Relaxed surfaces of InAl3Li12Sb8 (P-4)

Miller indices refer to the conventional cell with roughly a = 6.5 Å, c = 12.7 Å. A slab's termination, or an adsorbate's site, needn't be the most stable one. Unless it was free, the lattice is the bulk crystal's, which may come from another functional.

A (112) slab (9 Al, 3 In, 36 Li and 24 Sb atoms), relaxed in r2SCAN+rVV10 with the first 24 atoms held:
72
Lattice="9.2332 0 0 0 15.7456 0 0 0 23.7639" pbc="T T F"
Li 2.308 1.036 10.91
Li 4.617 4.976 10.912
Li 2.308 8.932 10.927
Li 6.925 1.174 11.01
Li 0 5.033 10.954
Li 6.925 9.023 10.992
Li 4.617 12.922 10.965
Li 0 12.98 11.007
Sb 0.091 2.421 11.816
Sb 6.926 6.32 11.778
Sb 6.847 14.28 11.836
Sb 4.526 2.329 11.942
Sb 2.308 6.218 11.919
Sb 0.087 10.332 11.941
Sb 4.529 10.333 11.94
Sb 2.386 14.173 11.984
Al 2.308 3.653 12.804
Li 6.925 3.66 12.809
Li 0 7.624 12.829
In 4.617 7.624 12.829
Li 6.925 11.588 12.849
Li 0 15.497 12.829
Al 4.617 15.497 12.829
Al 2.308 11.595 12.854
Li 6.86 3.686 7.239
Li 4.553 7.667 7.236
Li 0.05 15.606 7.196
Li 2.368 3.824 7.338
Li 0.058 7.623 7.27
Li 6.869 11.603 7.292
Li 2.388 11.697 7.391
Li 4.553 15.635 7.364
Sb 2.315 9.005 8.043
Sb 2.229 1.206 8.095
Sb 4.695 5.092 8.094
Sb 4.698 13.016 8.132
Sb 7.01 1.066 8.236
Sb 9.133 4.966 8.189
Sb 6.918 8.858 8.164
Sb 9.137 12.997 8.195
Al 0.051 2.377 9.046
Al 6.87 6.277 9.023
Li 2.343 6.365 9.048
In 0.034 10.262 9.024
Li 4.589 2.449 9.053
Li 4.59 10.32 9.055
Al 6.862 14.22 9.065
Li 2.334 14.291 9.08
Li 6.871 14.056 14.549
Li 0.044 2.397 14.55
Li 6.988 6.186 14.566
Li 0.059 10.167 14.637
Li 4.57 2.327 14.67
Li 2.303 6.277 14.657
Li 4.581 10.25 14.677
Li 2.336 14.219 14.677
Sb 2.325 3.656 15.584
Sb 4.691 15.448 15.624
Sb 2.24 11.6 15.667
Sb 6.904 3.511 15.8
Sb 4.722 7.63 15.804
Sb 0.014 7.566 15.853
Sb 9.22 15.387 15.941
Al 6.953 0.932 16
Sb 6.923 11.467 15.961
Al 9.175 12.773 16.046
Al 7.013 8.838 16.062
Li 2.365 1.059 16.444
Li 4.623 4.93 16.448
Li 2.332 8.959 16.507
Li 4.585 12.863 16.504
In 0.008 4.835 16.705

A (111) slab (9 Al, 3 In, 36 Li and 24 Sb atoms), relaxed in r2SCAN+rVV10 with the first 28 atoms held:
72
Lattice="9.2332 0 0 4.6166 13.5641 0 0 0 27.3821" pbc="T T F"
Al 4.617 2.854 11.53
Li 9.233 2.854 11.53
Li 6.925 9.583 11.511
Li 11.542 9.689 11.549
Sb 4.704 11.208 12.1
Sb 9.146 11.209 12.099
Li 4.617 5.843 12.612
Li 9.233 5.776 12.588
Al 6.925 12.674 12.63
Li 11.542 12.666 12.627
Sb 11.542 7.307 13.049
Sb 6.924 7.248 13.213
Li 6.925 1.988 13.672
Li 2.308 2.148 13.73
Li 4.617 8.85 13.701
In 9.233 8.85 13.701
Sb 4.708 3.569 14.161
Sb 9.142 3.516 14.308
Li 2.308 5.034 14.774
Al 6.925 5.026 14.771
Li 4.617 11.858 14.789
Li 9.233 11.924 14.813
Sb 6.847 13.403 15.252
Sb 11.62 13.341 15.423
Li 4.617 1.283 15.871
Al 9.233 1.283 15.871
Li 11.542 8.012 15.852
Li 6.925 8.117 15.89
Li 11.454 11.026 7.137
Li 7.007 11.122 7.273
Sb 9.275 12.718 7.585
Sb 4.49 12.72 7.698
Li 4.673 7.347 8.343
Li 9.181 7.373 8.364
Li 2.322 0.311 8.471
Al 6.802 0.001 8.629
Sb 6.924 8.83 8.729
Sb 11.55 8.75 8.877
In 4.662 10.352 9.326
Li 9.204 10.379 9.328
Li 2.253 3.635 9.42
Li 6.996 3.782 9.387
Sb 9.313 5.109 9.873
Sb 4.531 5.032 9.976
Li 9.172 13.411 10.329
Al 2.245 6.535 10.405
Li 6.971 6.615 10.419
Li 4.627 13.452 10.452
Sb 6.856 1.427 10.907
Sb 2.377 1.353 11.116
Sb 9.338 9.627 16.525
Sb 4.56 9.669 16.598
Li 4.69 4.14 16.856
Li 9.205 4.23 16.898
Al 11.508 11.141 17.047
Li 7.008 11.126 17.084
Sb 6.933 5.735 17.449
In 4.578 7.139 17.687
Sb 2.241 5.695 17.803
Li 9.206 7.212 17.785
Li 2.237 0.298 18.029
Li 6.969 0.51 18.044
Sb 9.308 2.015 18.552
Al 2.376 3.225 18.594
Sb 4.649 2.031 18.86
Li 6.987 3.509 19.036
Li 4.678 10.504 19.238
Li 9.179 10.228 19.29
Al 9.129 13.072 19.646
Sb 11.457 11.812 19.683
Sb 6.993 11.75 19.941
Li 4.678 13.298 20.126

A (110) slab (9 Al, 3 In, 36 Li and 24 Sb atoms), relaxed in r2SCAN+rVV10 with the first 24 atoms held:
72
Lattice="9.2332 0 0 0 12.7543 0 0 0 26.0507" pbc="T T F"
Sb 4.708 7.945 11.787
Li 6.925 0.056 11.865
Sb 0.087 1.673 11.865
Sb 4.529 1.673 11.864
Al 2.308 3.231 11.865
Li 6.925 3.223 11.865
Li 6.925 6.292 11.865
Li 2.308 6.462 11.865
Sb 9.142 7.945 11.943
Li 2.308 9.532 11.865
Al 6.925 9.523 11.865
Li 2.308 12.698 11.865
Sb 2.23 4.809 14.082
Sb 6.926 11.082 14.086
Li 0 0 14.173
In 4.617 0 14.173
Li 0 3.199 14.173
Li 4.617 3.269 14.173
Al 0 6.377 14.173
Li 4.617 6.377 14.173
Li 4.617 9.485 14.173
Li 0 9.556 14.173
Sb 7.003 4.809 14.264
Sb 2.308 11.082 14.26
Sb 4.68 1.596 7.046
Sb 0.055 7.991 7.049
Li 2.2 6.268 7.146
Li 7.024 6.4 7.131
Li 6.872 12.684 7.146
Li 2.387 0.04 7.173
Sb 9.131 1.633 7.152
Sb 4.514 7.83 7.295
Li 2.351 2.955 7.578
Li 6.931 9.283 7.582
Al 6.814 2.764 7.766
Al 2.221 9.073 7.794
Sb 6.886 4.834 9.42
Sb 2.357 11.14 9.433
In 9.225 0.034 9.513
Li 4.658 0.079 9.488
Li 4.576 3.16 9.467
Li 0.038 6.461 9.491
Li 9.191 9.511 9.52
Li 0.023 3.265 9.558
Sb 2.377 4.821 9.644
Al 4.607 6.368 9.554
Li 4.642 9.536 9.554
Sb 6.909 11.122 9.649
Sb 0.074 7.971 16.397
Li 2.347 0.033 16.488
Sb 4.696 1.693 16.509
Sb 9.198 1.717 16.533
Al 6.921 3.235 16.5
Li 2.263 6.309 16.517
Li 6.95 6.451 16.48
Al 2.294 9.534 16.491
Li 6.962 9.607 16.539
Li 6.875 12.686 16.526
Li 2.364 3.302 16.556
Sb 4.57 7.998 16.587
Al 4.513 5.912 18.215
In 9.141 12.364 18.367
Li 0.028 6.15 18.478
Li 4.663 12.456 18.473
Sb 6.828 4.731 18.743
Li 0.08 3.284 18.821
Sb 2.306 10.979 18.753
Li 4.667 9.473 18.943
Li 9.176 9.453 18.877
Li 4.538 3.134 19.01
Sb 2.368 4.821 19.013
Sb 6.91 11.028 19.022

A (102) slab (9 Al, 3 In, 36 Li and 24 Sb atoms), relaxed in r2SCAN+rVV10 with the first 24 atoms held:
72
Lattice="6.5289 0 0 0 18.2532 0 0 0 25.9122" pbc="T T F"
Sb 4.906 15.717 11.732
Sb 4.958 1.86 11.822
In 0 4.241 11.834
Li 3.264 4.202 11.794
Li 3.264 8.812 11.842
Sb 4.777 11.111 11.847
Li 0 13.368 11.834
Al 0 17.902 11.804
Li 3.264 17.924 11.827
Sb 4.834 6.534 11.933
Li 0 8.829 11.859
Li 3.264 13.428 11.895
Sb 1.571 17.867 14.016
Li 3.264 1.906 14.115
Sb 1.695 4.286 14.129
Al 3.264 6.499 14.146
Sb 1.752 8.763 14.141
Li 0 10.973 14.054
Al 3.264 11.033 14.115
Li 0 15.54 14.058
Li 3.264 15.572 14.091
Li 0 1.945 14.156
Li 0 6.526 14.173
Sb 1.623 13.21 14.18
Li 3.131 4.168 7.046
Sb 4.93 6.521 7.038
Sb 4.952 2.14 7.066
Li 3.17 8.82 7.189
Li 3.215 13.606 7.179
Sb 4.721 15.783 7.2
Sb 4.68 11.166 7.3
Li 3.366 18.106 7.315
Li 6.222 13.503 7.517
Li 6.311 17.978 7.465
Al 6.048 4.281 7.834
In 6.142 8.884 7.779
Sb 1.617 4.32 9.443
Li 6.445 15.713 9.423
Li 0.016 1.91 9.452
Li 3.342 1.974 9.477
Li 3.308 6.576 9.49
Sb 1.731 13.455 9.514
Al 3.356 15.718 9.461
Sb 1.717 8.94 9.566
Al 3.246 11.233 9.59
Li 6.509 11.273 9.606
Sb 1.657 17.886 9.604
Li 0.038 6.601 9.657
Sb 4.918 11.052 16.316
Li 3.324 4.133 16.352
Sb 4.813 6.427 16.404
Sb 4.933 15.417 16.423
In 0.035 17.733 16.423
Li 3.286 17.713 16.351
Sb 4.897 1.863 16.491
Li 0.043 4.182 16.47
Li 0.074 8.721 16.455
Li 3.262 8.804 16.514
Al 0.077 13.214 16.462
Li 3.128 13.188 16.511
Al 2.843 1.858 18.088
Al 2.763 6.416 18.086
Li 3.028 10.969 18.491
Li 3.005 15.433 18.476
Li 0.087 10.85 18.612
Sb 1.432 13.186 18.734
Li 0.011 15.44 18.704
Li 6.448 1.901 18.83
Li 6.395 6.445 18.806
Sb 1.639 17.918 18.801
Sb 1.745 4.105 18.865
Sb 1.644 8.53 18.89

A (110) slab (18 Al, 6 In, 72 Li and 48 Sb atoms), relaxed in r2SCAN+rVV10 with the first 72 atoms held:
144
Lattice="9.2332 0 0 0 25.5086 0 0 0 28.346" pbc="T T F"
Sb 4.708 7.945 11.787
Sb 4.708 20.699 11.787
Li 6.925 0.056 11.865
Sb 0.087 1.673 11.865
Sb 4.529 1.673 11.864
Al 2.308 3.231 11.865
Li 6.925 3.223 11.865
Li 6.925 6.292 11.865
Li 2.308 6.462 11.865
Sb 9.142 7.945 11.943
Li 2.308 9.532 11.865
Al 6.925 9.523 11.865
Li 2.308 12.698 11.865
Li 6.925 12.81 11.865
Sb 0.087 14.427 11.865
Sb 4.529 14.427 11.864
Al 2.308 15.985 11.865
Li 6.925 15.977 11.865
Li 6.925 19.046 11.865
Li 2.308 19.217 11.865
Sb 9.142 20.699 11.943
Li 2.308 22.286 11.865
Al 6.925 22.277 11.865
Li 2.308 25.453 11.865
Sb 2.23 4.809 14.082
Sb 6.926 11.082 14.086
Sb 2.23 17.564 14.082
Sb 6.926 23.836 14.086
Li 0 0 14.173
In 4.617 0 14.173
Li 0 3.199 14.173
Li 4.617 3.269 14.173
Al 0 6.377 14.173
Li 4.617 6.377 14.173
Li 4.617 9.485 14.173
Li 0 9.556 14.173
Li 0 12.754 14.173
In 4.617 12.754 14.173
Li 0 15.953 14.173
Li 4.617 16.024 14.173
Al 0 19.131 14.173
Li 4.617 19.131 14.173
Li 4.617 22.239 14.173
Li 0 22.31 14.173
Sb 7.003 4.809 14.264
Sb 2.308 11.082 14.26
Sb 7.003 17.564 14.264
Sb 2.308 23.836 14.26
Sb 0.091 7.945 16.403
Sb 0.091 20.699 16.403
Li 2.308 0.056 16.481
Sb 4.704 1.673 16.482
Sb 9.146 1.673 16.481
Li 2.308 3.223 16.481
Al 6.925 3.231 16.481
Li 2.308 6.292 16.481
Li 6.925 6.462 16.481
Al 2.308 9.523 16.481
Li 6.925 9.532 16.481
Li 6.925 12.698 16.481
Li 2.308 12.81 16.481
Sb 4.704 14.427 16.482
Sb 9.146 14.427 16.481
Li 2.308 15.977 16.481
Al 6.925 15.985 16.481
Li 2.308 19.046 16.481
Li 6.925 19.217 16.481
Al 2.308 22.277 16.481
Li 6.925 22.286 16.481
Li 6.925 25.453 16.481
Sb 4.526 7.945 16.559
Sb 4.526 20.699 16.559
Sb 4.577 1.608 7.118
Li 2.196 6.249 7.119
Sb 0.045 7.997 7.089
Sb 9.156 1.62 7.226
Li 7.036 6.374 7.17
Sb 4.539 7.808 7.273
Li 2.35 25.436 7.314
Li 6.933 9.456 7.406
Li 2.279 2.977 7.599
Al 6.803 2.546 7.843
Al 2.249 9.045 7.77
In 0.151 12.799 9.342
Sb 6.877 4.777 9.425
Sb 2.365 11.087 9.441
Li 4.456 15.883 9.359
Sb 6.851 17.317 9.372
Li 4.555 22.347 9.449
Li 4.557 3.165 9.475
Al 4.635 6.334 9.539
Li 0.009 6.433 9.495
Li 4.724 9.478 9.485
Li 9.187 9.504 9.519
Li 0.163 15.969 9.503
Sb 2.305 23.812 9.531
In 9.228 25.445 9.508
Li 4.609 25.495 9.497
Li 0.021 3.246 9.562
Sb 6.95 11.22 9.616
Li 7.008 14.379 9.603
Sb 2.382 17.554 9.62
Li 0.023 22.377 9.617
Sb 6.892 23.765 9.647
Sb 2.371 4.845 9.663
Li 9.131 18.894 9.833
Li 4.569 12.462 9.926
Al 4.747 18.613 10.145
Al 4.486 5.859 18.201
Li 4.664 25.216 18.42
Li 0.102 6.14 18.513
Li 2.225 1.625 18.743
Sb 6.851 4.8 18.726
Li 9.21 9.623 18.729
Sb 2.341 11.011 18.699
Sb 6.863 17.6 18.683
Sb 2.283 23.974 18.73
Li 9.071 3.214 18.844
Sb 6.928 11.058 18.815
In 0.005 12.691 18.838
Li 4.624 12.741 18.849
Li 9.212 16 18.784
Al 4.598 19.088 18.807
Li 0.047 22.259 18.827
Li 4.679 9.593 18.897
Li 4.677 15.92 18.871
Sb 2.356 17.531 18.921
Li 9.224 19.187 18.851
Li 4.509 22.232 18.861
Sb 6.869 23.841 18.905
In 9.082 0.045 19.004
Li 4.778 3.129 18.987
Sb 2.382 4.563 18.974
Al 2.43 15.301 20.503
Al 6.984 21.799 20.576
Li 6.954 15.732 20.747
Li 2.301 22.21 20.94
Li 6.883 12.682 21.032
Sb 0.077 14.374 21.12
Sb 4.694 20.563 21.073
Sb 4.656 14.363 21.228
Li 7.037 19.003 21.227
Li 2.197 19.129 21.176
Sb 9.188 20.751 21.257
